Ba2IrInO6 (C2/m)

This crystal was built from Sr2IrInO6 (C2/m; itself a constructed crystal) by replacing Sr by Ba.

Method
We optimised the atoms and lattice with plane-wave PBEsol in VASP, keeping the symmetry. We then ran the hybrid HSE06 (VASP) on the result. For comparison we relaxed it with the machine-learned potential MACE-MPA-0.

Computing times, on virtual CPUs of a shared Intel Xeon server
Method | k-points | One run
PBEsol (VASP) | 7×7×7 | 3.9 min on 8 CPUs
r2SCAN (VASP) | 7×7×7 | 11 min on 8 CPUs
HSE06 (VASP) | 4×4×4 | 76 min on 16 CPUs
MACE-MPA-0 | n/a | under 1 s on 1 CPU
One run is the wall time to compute the 10-atom cell from scratch, at fixed geometry with those k-points, plus any analysis of its bands, orbitals and charges, which differs between methods.

Spin-orbit coupling is left out of the properties listed below, though the crystal holds Ir. The spins were started parallel, and another order may lie lower.

Properties
Band gap (eV): PBEsol gives 0.00, HSE06 gives 0.57
Formation energy (eV/atom): PBEsol gives −1.928, MACE-MPA-0 gives −1.945
Spin moment per atom (μB): PBEsol gives 0.20, HSE06 gives 0.20
Volume per atom (Å³): PBEsol gives 13.77, MACE-MPA-0 gives 14.47

It has no band gap in PBEsol.

Stability
At 0 K, MACE-MPA-0 finds a vibration that is very soft or unstable.

Structure
The crystal is monoclinic (C2/m). Its primitive cell in extended XYZ format, in Å:
10
Lattice="2.8976 -5.0156 0.0211 5.7925 -0.0033 0.0211 -2.9339 1.6945 4.7286" pbc="T T T"
O 1.587 -0.916 1.092
O 4.17 -2.408 3.678
O 2.977 -3.326 1.328
O 2.779 0.002 3.442
O 1.387 -2.408 3.442
O 4.369 -0.916 1.328
Ba -0.028 0.016 3.554
Ba 5.784 -3.341 1.217
In 0 0 0
Ir 2.878 -1.662 2.385